Relaxed structures: amorphous Si94Sr6 oxynitride with 53% N

A learned potential made each cell by melting and quenching, and DFT then relaxed it at 0 K.

A cell of the glass, with its volume free (N32O28Si37Sr2), relaxed in r2SCAN+rVV10:
99
Lattice="10.5403 0 0 0 10.5403 0 0 0 10.5403" pbc="T T T"
Si 7.184 1.399 0.076
Si 1.761 10.467 0.236
O 0.267 0.548 0.435
N 0.175 5.108 0.486
Si 5.454 3.817 0.739
N 6.965 3.05 0.821
O 2.438 6.56 0.79
N 2.94 1.063 0.884
Si 1.086 7.739 0.892
N 8.131 0.422 1.046
Si 9.453 6.218 0.968
N 2.751 4.226 1.069
Si 2.165 2.607 1.154
N 9.56 2.806 1.26
Si 9.609 1.045 1.413
Si 4.606 1.216 1.363
N 1.952 9.141 1.369
N 5.256 5.357 1.608
O 4.576 2.814 1.711
N 8.182 5.311 1.782
Si 8.144 3.558 1.909
Si 3.495 5.493 1.917
N 10.315 7.351 1.871
Si 6.708 6.109 2.139
O 5.432 0.612 2.609
O 1.374 2.436 2.578
O 4.297 8.492 2.627
O 10.299 0.609 2.892
N 6.78 7.503 2.923
Si 2.809 9.126 2.884
Sr 8.893 9.027 3.236
O 8.1 3.421 3.527
Sr 0.063 4.842 3.532
N 2.925 5.691 3.471
Si 5.51 8.25 3.738
O 3.053 10.498 3.705
O 8.001 0.858 3.813
Si 6.369 0.666 3.946
Si 0.581 1.677 3.871
O 2.133 8.14 4.025
N 6.179 9.619 4.556
O 1.699 3.538 4.716
Si 3.061 6.948 4.675
Si 8.168 2.265 4.794
Si 2.869 4.556 4.841
N 6.353 2.071 4.956
N 9.929 2.416 4.998
O 4.4 4.052 4.961
O 9.401 5.908 5.036
N 4.707 7.302 4.973
Si 2.901 0.382 5.303
N 1.307 0.917 5.258
O 3.874 1.635 5.569
O 8.316 8.225 5.557
Si 5.026 2.76 5.718
N 2.511 5.9 5.939
Si 7.147 9.284 6.019
O 6.959 6.174 6.145
Si 8.549 6.682 6.079
Si 0.479 1.972 6.335
Si 5.551 6.929 6.463
N 3.267 9.764 6.535
N 7.932 0.047 6.552
O 8.003 2.619 6.762
O 0.636 9.302 7.048
N 5.944 8.515 7.064
O 1.496 2.958 7.209
O 5.342 3.364 7.218
Si 7.103 1.128 7.432
Si 4.783 9.715 7.405
N 5.473 0.744 7.621
N 4.677 5.963 7.619
Si 2.939 6.089 7.617
N 10.181 1.343 7.747
N 9.197 6.654 7.699
Si 2.145 9.178 7.749
O 2.574 7.622 8.029
Si 8.93 2.467 8.186
Si 10.529 10.266 8.247
Si 5.511 4.6 8.258
O 7.051 4.976 8.51
Si 2.155 3.142 8.67
O 3.406 2.09 8.81
N 2.328 4.929 8.813
Si 8.541 5.472 8.798
O 9.362 9.301 8.901
O 4.097 9.832 8.943
N 7.691 1.64 8.986
N 9.398 3.92 8.98
Si 9.624 7.698 9.047
Si 4.546 0.932 9.056
N 1.554 10.132 9.095
O 5.006 4.096 9.738
O 0.583 7.648 9.849
N 1.256 2.883 10.144
N 8.666 6.672 10.072
Si 10.26 3.579 10.441
N 5.485 1.007 10.469
Si 1.821 5.13 10.48

A cell of the glass, with its volume free (N32O29Si37Sr3), relaxed in r2SCAN+rVV10:
101
Lattice="10.8847 0 0 0 10.8847 0 0 0 10.8847" pbc="T T T"
N 7.759 7.28 0.104
O 2.044 6.048 0.2
O 10.307 10.487 0.247
N 5.611 9.07 0.419
O 6.086 0.977 0.469
O 8.384 4.521 0.513
Sr 1.968 10.08 0.541
O 9.169 1.89 0.607
O 0.87 1.449 0.795
N 10.297 6.342 0.807
Si 8.899 10.057 0.931
Si 4.56 0.982 1.179
O 3.683 4.646 1.408
Si 1 6.46 1.409
Si 8.863 7.117 1.38
Si 4.727 5.895 1.461
O 6.051 5.03 1.802
O 9.18 8.687 1.803
Si 7.625 4.634 1.924
O 1.56 8.009 1.871
Si 5.165 8.9 2.13
N 8.153 0.134 2.17
Si 8.776 1.805 2.209
O 1.658 3.266 2.152
N 4.224 2.128 2.336
Si 0.971 1.779 2.42
Si 3.25 3.495 2.449
N 4.202 7.357 2.419
N 4.42 10.49 2.365
O 7.817 3.11 2.556
N 8.173 6.152 2.615
N 1.609 5.885 2.964
N 10.26 1.896 3.124
Si 2.556 7.375 3.08
N 6.594 8.604 3.12
N 1.945 0.709 3.232
Si 3.578 0.847 3.372
Si 7.748 9.937 3.466
Si 7.185 6.993 3.745
N 3.218 3.959 4.071
Si 1.698 4.782 4.316
O 6.332 5.771 4.433
O 2.407 8.054 4.551
O 4.259 1.426 4.795
Si 10.33 2.266 4.816
O 8.201 7.559 4.822
N 8.429 10.433 4.81
N 0.61 3.587 4.962
O 10.839 7.231 4.962
O 8.793 2.48 5.319
Si 3.89 3.018 5.293
O 1.983 5.744 5.624
Si 1.425 7.28 5.667
Si 9.439 7.263 5.771
Si 5.941 5.409 5.998
N 5.023 3.937 6.093
N 0.229 1.477 6.263
Si 1.222 2.855 6.409
Si 8.226 9.899 6.401
O 2.814 2.59 6.453
O 9.252 5.81 6.47
O 5.496 6.842 6.506
N 6.655 9.429 6.676
Sr 4.838 0.078 6.796
N 9.442 8.629 6.76
Si 8.382 2.028 6.857
O 6.753 2.035 6.963
N 8.844 0.434 7.32
N 6.937 4.759 7.272
N 1.293 7.878 7.264
Si 5.748 8.216 7.378
Si 5.922 3.376 7.468
N 4.139 8.754 7.519
Si 10.505 0.595 7.652
Si 8.566 4.932 7.675
N 9.107 3.301 7.846
O 0.965 3.614 7.825
Si 10.705 8.634 7.9
O 0.391 10.138 8.103
Si 2.822 7.995 8.181
O 3.125 6.303 8.663
N 5.023 2.886 8.81
Si 10.546 3.194 8.787
N 6.7 7.771 8.842
O 5.761 0.141 9.139
N 10.729 1.518 9.109
N 8.943 5.762 9.109
O 9.803 8.225 9.245
Si 8.366 7.362 9.355
Si 4.971 1.515 9.687
Sr 2.598 3.887 9.76
N 2.57 8.448 9.82
N 10.845 3.994 10.195
Si 3.14 6.935 10.199
Si 6.131 7.592 10.456
O 7.949 10.117 10.484
Si 6.372 10.393 10.536
N 3.648 1.183 10.648
Si 9.683 5.096 10.559
Si 10.453 1.231 10.745
N 4.782 6.545 10.776

A cell of the glass, with its volume free (N32O28Si37Sr2), relaxed in r2SCAN+rVV10:
99
Lattice="10.7021 0 0 0 10.7021 0 0 0 10.7021" pbc="T T T"
Si 3.986 4.57 0.148
N 8.218 8.853 0.085
Si 8.076 10.577 0.199
N 3.095 7.897 0.35
N 6.283 10.436 0.405
Si 6.532 8.71 0.455
N 0.193 8.559 0.68
O 2.735 5.228 0.945
N 7.532 2.574 1.014
O 4.976 3.642 0.976
O 2.119 2.606 1.264
N 9.14 0.266 1.453
Si 3.105 6.699 1.544
O 10.102 2.779 1.568
N 6.972 5.248 1.57
O 1.224 0.097 1.786
O 6.4 7.9 1.836
Si 10.589 9.975 1.753
Si 6.361 3.685 1.909
Si 8.807 1.877 2.008
Si 0.853 2.988 2.187
Si 6.173 6.364 2.485
O 1.764 6.846 2.544
N 4.401 6.464 2.602
O 0.834 4.495 2.753
Sr 3.02 0.574 3.201
N 10.349 9.113 3.274
N 5.902 3.181 3.402
Si 1.022 8.106 3.527
O 0.932 2.089 3.557
Si 1.478 5.569 3.725
N 8.747 1.762 3.795
N 2.349 8.986 3.987
N 6.203 5.949 4.233
Si 4.417 6.03 4.239
Si 10.311 1.981 4.539
N 0.457 6.697 4.466
N 2.89 4.981 4.565
O 6.124 0.964 4.799
Si 5.399 2.481 4.787
Si 9.834 9.732 4.803
Si 7.72 0.875 5.021
N 3.724 2.304 5.102
N 8.135 9.899 5.064
O 10.55 0.49 5.191
O 10.497 3.463 5.269
N 4.176 7.239 5.372
Si 3.019 8.498 5.41
Si 2.877 3.583 5.593
Si 7.18 5.805 5.652
O 8.047 7.21 5.804
O 10.17 8.639 5.972
Si 0.303 7.227 6.073
N 8.187 4.484 6.229
O 3.754 9.703 6.244
O 5.948 3.112 6.266
Si 7.593 8.739 6.286
Si 9.864 4.393 6.505
N 1.833 7.831 6.476
N 8.113 1.552 6.653
Si 4.989 7.028 6.846
O 6.049 5.778 6.867
N 6.008 8.398 6.925
Si 7.396 3.104 6.978
O 2.055 3.643 6.99
N 10.505 5.927 7.081
O 2.316 0.462 7.681
O 10.236 3.37 7.733
N 7.897 9.623 7.807
Si 3.593 10.171 7.797
O 10.31 0.376 7.883
Si 8.679 0.466 7.934
Si 2.421 7.601 7.99
N 3.885 6.721 8.102
Si 1.058 3.459 8.342
Si 6.248 9.28 8.339
N 5.118 10.593 8.506
Si 1.012 0.548 8.659
O 7.525 3.396 8.66
Si 0.081 6.119 8.86
N 3.115 8.918 8.877
N 1.148 7.404 9.075
O 0.965 4.792 9.245
N 1.275 2.094 9.346
N 8.276 0.953 9.552
Sr 7.104 5.651 9.697
Si 4.217 7.495 9.694
N 5.847 8.142 9.685
O 5.792 2.074 9.792
O 3.347 3.52 9.784
N 9.424 6.483 9.789
O 1.114 10.173 9.828
Si 7.373 2.336 9.981
Si 5.16 0.624 10.069
Si 1.659 8.652 10.216
O 4.738 5.923 10.325
Si 2.591 2.22 10.441
O 3.625 0.941 10.606
Si 9.559 7.862 10.66

A cell of the glass, with its volume free (N32O28Si37Sr2), relaxed in r2SCAN+rVV10:
99
Lattice="10.5137 0 0 0 10.5137 0 0 0 10.5137" pbc="T T T"
N 0.19 1.296 0.059
N 2.726 0.448 0.339
O 10.42 4.161 0.338
O 3.885 5.75 0.35
Si 8.227 8.168 0.42
N 8.942 9.828 0.518
N 9.388 6.874 0.57
N 2.582 8.228 0.59
Si 7.812 0.755 0.703
N 4.844 2.405 0.856
O 6.337 0.2 1.163
O 6.389 5.683 1.21
Si 1.341 0.819 1.269
O 7.505 3.43 1.839
O 7.278 8.171 1.803
Si 5.342 1.256 1.988
N 8.853 1.362 2.004
Si 1.779 8.417 2.15
N 0.703 9.919 2.05
Si 9.885 6.607 2.202
Si 9.542 10.295 2.224
O 1.552 2.114 2.292
Si 7.189 4.912 2.381
N 1.145 6.652 2.414
O 8.805 5.446 2.713
N 3.925 0.981 2.829
Si 7.785 2.281 3.007
O 9.462 7.956 2.965
O 6.342 1.594 3.207
Si 7.919 8.466 3.294
Si 2.859 2.253 3.378
Si 2.261 5.646 3.42
O 8.48 9.98 3.432
N 3.145 4.013 3.453
N 2.641 8.91 3.55
Sr 10.409 3.468 3.728
N 3.729 6.481 3.715
N 6.242 4.765 3.831
Si 3.48 10.38 4.026
Si 4.562 5.024 4.224
N 8.255 2.951 4.448
Si 3.697 7.988 4.553
N 2.43 1.12 4.676
O 1.21 5.4 4.679
N 4.813 9.374 4.654
N 7.219 8.056 4.787
Si 6.952 3.774 5.142
O 9.531 6.742 5.062
O 5.857 2.596 5.622
Si 6.184 9.188 5.727
O 4.558 5.062 5.782
Si 0.217 5.994 5.829
O 10.451 0.434 5.927
O 0.771 2.733 5.89
Si 8.448 7.59 5.898
Si 1.418 1.219 6.08
O 3.268 7.895 6.125
N 7.404 10.487 6.052
Si 6.489 1.345 6.461
N 9.827 4.752 6.533
O 9.341 8.777 6.502
O 7.248 4.494 6.576
Si 9.111 10.339 6.65
O 5.099 0.557 6.85
O 0.914 6.931 6.937
Si 0.418 3.64 7.217
N 5.668 8.345 7.216
N 7.873 6.827 7.282
N 2.355 1.167 7.431
O 7.528 2.153 7.436
Si 8.433 5.235 7.404
Sr 4.094 3.778 7.531
Si 3.949 8.122 7.615
N 1.773 4.466 7.657
Si 3.827 0.599 7.913
Si 1.745 6.067 8.072
N 9.193 0.278 8.348
Si 6.724 7.546 8.32
N 10.106 2.828 8.514
N 3.204 6.875 8.529
Si 8.605 1.889 8.606
N 3.573 9.513 8.587
N 4.527 1.701 9.044
O 8.926 5.243 8.988
O 5.793 6.714 9.332
N 5.803 4.141 9.436
O 7.585 8.358 9.476
O 0.885 9.429 9.462
N 1.136 6.196 9.69
Si 10.153 10.411 9.696
Si 5.852 2.574 9.915
Si 2.497 9.519 9.927
N 7.499 1.835 9.952
Si 0.536 2.877 9.981
O 2.2 2.97 10.142
Si 10.089 5.626 10.082
Si 2.727 6.722 10.224
Si 3.476 1.926 10.378
Si 5.468 5.474 10.351

A cell of the glass, with its volume free (N32O29Si37Sr3), relaxed in r2SCAN+rVV10:
101
Lattice="10.6353 0 0 0 10.6353 0 0 0 10.6353" pbc="T T T"
N 6.303 7.107 0.044
N 2.562 8.917 0.049
N 8.203 1.143 0.231
N 2.155 3.1 0.344
O 10.576 8.699 0.289
Si 3.914 3.131 0.444
O 1.07 5.842 0.501
N 0.913 0.627 0.807
Si 1.251 9.584 0.752
N 4.486 4.79 0.949
Si 10.142 6.058 1.023
Sr 7.332 3.365 1.22
Si 1.275 4.33 1.221
N 5.597 9.446 1.466
N 4.464 1.821 1.551
N 10.173 4.423 1.724
Si 8.488 0.614 1.803
O 3.714 7.265 1.842
Si 5.488 0.439 2.132
Si 3.769 5.66 2.22
O 10.121 7.215 2.222
O 8.859 9.685 2.295
O 6.987 0.979 2.486
N 2.296 4.785 2.533
Si 4.967 8.188 2.483
O 1.154 9.653 2.481
O 6.015 6.932 2.586
Si 0.643 0.7 2.685
N 9.574 1.584 2.706
O 2.004 1.606 3.05
Si 3.609 1.681 3.113
Si 9.374 8.383 3.095
N 7.912 5.031 3.224
Si 9.516 4.573 3.334
Sr 1.725 7.483 3.516
N 4.59 0.368 3.631
Si 7.164 6.45 3.616
O 8.097 7.75 3.832
O 3.96 3.011 3.972
Si 2.989 4.297 4.039
N 3.997 5.689 3.964
O 10.571 5.667 4.099
N 4.499 8.421 4.184
O 10.43 8.594 4.35
N 0.124 0.595 4.547
Si 9.458 1.736 4.501
N 9.796 3.47 4.699
Si 4.721 6.855 4.986
Si 4.589 9.988 5.046
O 6.31 6.444 5.068
N 1.905 4.13 5.267
Si 0.293 4.639 5.325
Si 10.47 9.853 5.426
N 8.126 1.35 5.628
O 3.228 10.484 5.89
N 5.888 9.832 6.283
O 3.934 6.897 6.395
N 9.037 9.534 6.368
Sr 7.829 5.165 6.486
Si 7.593 10.455 6.452
O 0.094 5.697 6.59
Si 2.277 3.615 6.838
N 0.854 9.656 6.839
O 3.497 2.609 6.969
Si 7.797 2.085 7.227
O 0.825 2.985 7.225
N 6.549 3.103 7.338
Si 2.373 10.234 7.349
O 5.066 4.989 7.553
O 9.021 3.096 7.714
N 2.42 5.014 7.763
Si 3.829 5.964 7.765
Si 10.058 9.406 7.757
Si 5.019 9.809 7.896
N 7.618 0.574 8.037
Si 0.962 5.864 8.039
N 3.438 9.094 8.017
O 4.853 0.757 8.075
O 7.614 6.651 8.179
Si 3.75 1.835 8.409
Si 10.424 3.33 8.43
Si 5.738 3.837 8.529
O 9.835 8.003 8.507
O 1.556 7.269 8.556
N 2.281 1.027 8.776
O 10.604 4.881 8.907
O 9.918 10.525 8.93
N 3.984 6.674 9.312
Si 2.866 8.056 9.333
O 5.664 9.307 9.263
Si 8.373 0.156 9.544
N 4.5 2.97 9.469
O 10.621 2.409 9.697
Si 7.467 6.239 9.682
N 6.453 4.801 9.803
Si 9.352 8.15 10.062
Si 1.354 1.656 10.193
N 8.005 9.182 10.176
Si 5.136 5.914 10.367
N 8.955 6.527 10.567
Si 6.394 8.791 10.592

A cell of the glass, with its volume free (N32O28Si37Sr2), relaxed in r2SCAN+rVV10:
99
Lattice="10.6409 0 0 0 10.6409 0 0 0 10.6409" pbc="T T T"
O 0.532 3.442 0.115
Si 6.97 1.319 0.438
O 8.028 6.822 0.387
Si 6.413 6.513 0.61
N 3.178 4.343 0.737
O 4.156 8.885 0.654
Si 3.373 10.302 0.827
Sr 0.022 0.994 0.855
Si 7.705 4.114 0.999
N 6.109 4.83 0.995
Si 2.674 5.971 1.226
Si 1.65 3.751 1.332
N 7.804 2.447 1.441
O 1.865 10.092 1.383
N 6.564 10.599 1.372
Si 4.534 4.524 1.81
N 6.34 7.604 1.881
N 4.102 6.318 2.09
N 1.553 2.361 2.234
O 8.476 4.876 2.237
N 1.348 5.32 2.159
Si 7.014 9.12 2.215
N 3.86 0.42 2.265
O 8.592 9.132 2.558
Si 5.472 0.261 2.705
Si 5.001 7.668 2.916
O 9.162 0.891 3.039
Si 7.949 1.963 3.115
N 4.143 3.273 3.093
Si 2.327 10.363 3.096
N 5.747 9.366 3.443
N 0.597 9.869 3.412
N 6.311 1.51 3.63
Si 2.517 2.547 3.597
Si 9.577 10.004 3.551
O 6.304 4.35 3.706
Si 7.906 4.681 3.734
N 2.891 8.738 3.668
Si 1.319 5.239 3.909
O 10.279 7.658 3.883
Si 5.482 2.987 4.065
O 8.421 3.154 4.135
Si 1.159 8.325 4.158
O 10.369 5.133 4.376
N 2.424 0.948 4.505
O 1.979 3.848 4.461
N 5.041 6.978 4.518
N 7.93 6.166 4.605
N 1.946 6.663 4.666
Si 9.604 6.496 4.801
Si 3.424 7.507 4.862
O 8.937 9.961 5.061
Si 6.454 6.67 5.482
O 5.357 2.88 5.691
N 1.165 9.121 5.788
Si 1.557 0.213 5.891
Sr 5.4 10.396 5.925
O 3.708 8.25 6.299
O 6.199 5.356 6.396
N 9.859 6.947 6.396
N 0.023 0.936 6.501
Si 9.325 10.48 6.566
N 6.848 7.919 6.672
Si 5.341 4.091 6.804
O 3.794 4.569 6.868
Si 0.278 8.2 6.932
O 1.581 2.986 6.994
O 7.964 0.483 7.17
Si 8.554 7.715 7.197
N 2.631 10.579 7.314
Si 2.775 8.826 7.514
N 9.574 9.108 7.555
Si 0.386 2.128 7.675
Si 2.734 3.807 7.813
N 1.491 7.748 8.026
N 5.604 0.809 8.19
O 5.871 3.567 8.232
O 10.017 3.173 8.376
Si 7.088 0.194 8.544
N 8.036 6.823 8.525
N 3.494 2.505 8.636
O 2.015 4.998 8.614
Si 6.567 7.716 8.56
Si 2.682 0.998 8.699
O 3.86 8.651 8.714
Si 5.185 2.236 8.917
O 6.926 9.257 8.941
O 1.066 1.317 8.972
Si 1.449 6.435 9.154
N 10.503 5.872 9.56
Si 10.162 4.14 9.697
O 7.927 0.856 9.822
Si 8.818 6.116 9.819
N 5.536 7.049 9.804
O 3.262 0.325 10.026
Si 3.994 7.806 10.081
N 8.56 4.425 10.197
N 2.515 6.943 10.436
O 5.68 2.146 10.499
